Relaxed point defects in MnNi31O32 (P2/m)

Each is one defect in a periodic cell, named by the atoms that it adds and removes. Nearby atoms may have rearranged, and its site needn't be the most stable one. Unless it was free, the lattice is the bulk crystal's, which may come from another functional.

One Ni vacancy (Mn2Ni61O64, net moment 6 μB), relaxed in r2SCAN+U:
127
Lattice="-10.2531 0 -0.006 -13.6774 0 -9.6894 -13.6774 -11.8606 -9.6894" pbc="T T T"
Ni -31.656 -10.41 -16.937
Ni -26.451 -10.385 -16.935
Ni -23.944 -8.961 -16.947
Ni -29.063 -8.89 -16.949
O -32.483 -8.9 -15.767
O -27.36 -8.888 -15.751
O -29.896 -10.362 -15.744
O -24.843 -10.29 -15.688
Ni -23.098 -10.413 -14.601
Ni -28.193 -10.375 -14.537
Ni -30.773 -8.898 -14.546
Ni -25.646 -8.882 -14.532
Ni -28.207 -7.411 -14.54
Ni -23.082 -7.419 -14.547
O -26.506 -10.384 -13.296
O -21.372 -10.362 -13.328
O -23.929 -8.888 -13.323
O -18.799 -8.9 -13.309
O -26.501 -7.406 -13.32
O -21.37 -7.41 -13.332
O -23.933 -5.93 -13.33
O -18.807 -5.93 -13.323
O -26.501 -4.454 -13.32
Ni -24.781 -10.361 -12.147
Ni -19.679 -10.376 -12.125
Ni -27.344 -8.887 -12.123
Ni -22.222 -8.89 -12.132
Ni -24.783 -7.41 -12.119
Ni -19.663 -7.411 -12.118
Ni -22.223 -5.93 -12.12
Ni -17.096 -5.93 -12.112
Ni -24.783 -4.451 -12.119
Ni -19.663 -4.45 -12.118
Ni -27.344 -2.973 -12.123
O -23.091 -10.375 -10.914
O -20.517 -8.898 -10.914
O -15.397 -8.904 -10.899
O -23.077 -7.413 -10.906
O -17.947 -7.417 -10.905
O -20.512 -5.93 -10.905
O -15.385 -5.93 -10.899
O -23.077 -4.448 -10.906
O -17.947 -4.444 -10.905
O -20.517 -2.963 -10.914
O -15.397 -2.957 -10.899
O -17.975 -10.471 -10.843
Ni -21.36 -10.385 -9.684
Ni -16.241 -10.361 -9.663
Ni -23.926 -8.879 -9.695
Ni -18.798 -8.874 -9.701
Ni -21.363 -7.416 -9.693
Ni -16.239 -7.41 -9.686
Ni -23.927 -5.93 -9.696
Ni -18.808 -5.93 -9.688
Ni -16.239 -4.451 -9.686
Ni -21.363 -4.444 -9.693
Ni -23.926 -2.981 -9.695
Ni -18.798 -2.987 -9.701
Ni -21.36 -1.476 -9.684
Ni -16.241 -1.499 -9.663
Mn -18.839 0 -9.636
O -19.583 -10.39 -8.617
O -19.583 -1.471 -8.617
O -22.404 0 -8.639
O -14.519 -10.377 -8.483
O -22.211 -8.908 -8.491
O -17.088 -8.897 -8.478
O -19.66 -7.424 -8.484
O -14.526 -7.412 -8.481
O -22.221 -5.93 -8.49
O -17.096 -5.93 -8.482
O -19.66 -4.436 -8.484
O -14.526 -4.448 -8.481
O -22.211 -2.953 -8.491
O -17.088 -2.964 -8.478
O -14.519 -1.484 -8.483
O -17.029 0 -8.444
Ni -17.954 -7.419 -7.273
Ni -12.814 -7.415 -7.268
Ni -20.509 -5.93 -7.278
Ni -15.384 -5.93 -7.269
Ni -17.954 -4.442 -7.273
Ni -12.814 -4.445 -7.268
Ni -15.385 -2.97 -7.26
Ni -10.267 -2.9 -7.257
Ni -17.978 -1.45 -7.248
Ni -12.773 -1.475 -7.246
Ni -15.374 0 -7.235
O -16.24 -7.41 -6.059
O -11.106 -7.404 -6.071
O -18.8 -5.93 -6.066
O -13.674 -5.93 -6.06
O -16.24 -4.451 -6.059
O -11.106 -4.456 -6.071
O -18.805 -2.96 -6.078
O -13.683 -2.972 -6.062
O -16.219 -1.499 -6.055
O -13.664 0 -6.057
O -11.165 -1.57 -5.999
O -18.688 0 -5.997
Ni -17.095 -5.93 -4.856
Ni -11.96 -5.93 -4.855
Ni -14.53 -4.449 -4.85
Ni -9.405 -4.442 -4.858
Ni -17.096 -2.962 -4.856
Ni -9.42 -1.447 -4.912
Ni -11.917 0 -4.908
Ni -11.968 -2.979 -4.842
Ni -14.516 -1.485 -4.848
Ni -17.074 0 -4.843
O -7.692 -4.451 -3.643
O -10.251 -2.973 -3.633
O -5.122 -2.961 -3.62
O -12.829 -1.477 -3.606
O -7.694 -1.499 -3.639
O -10.265 0 -3.639
O -5.116 0 -3.619
Ni -11.104 -1.499 -2.458
Ni -8.552 0 -2.471
Ni -8.545 -2.97 -2.443
Ni -6.002 -1.484 -2.436
Ni -13.67 0 -2.445
O -6.897 0 -1.26
O -9.414 -1.485 -1.225
O -4.298 -1.39 -1.154
O -1.624 0 -1.136
Mn -10.263 0 -0.019
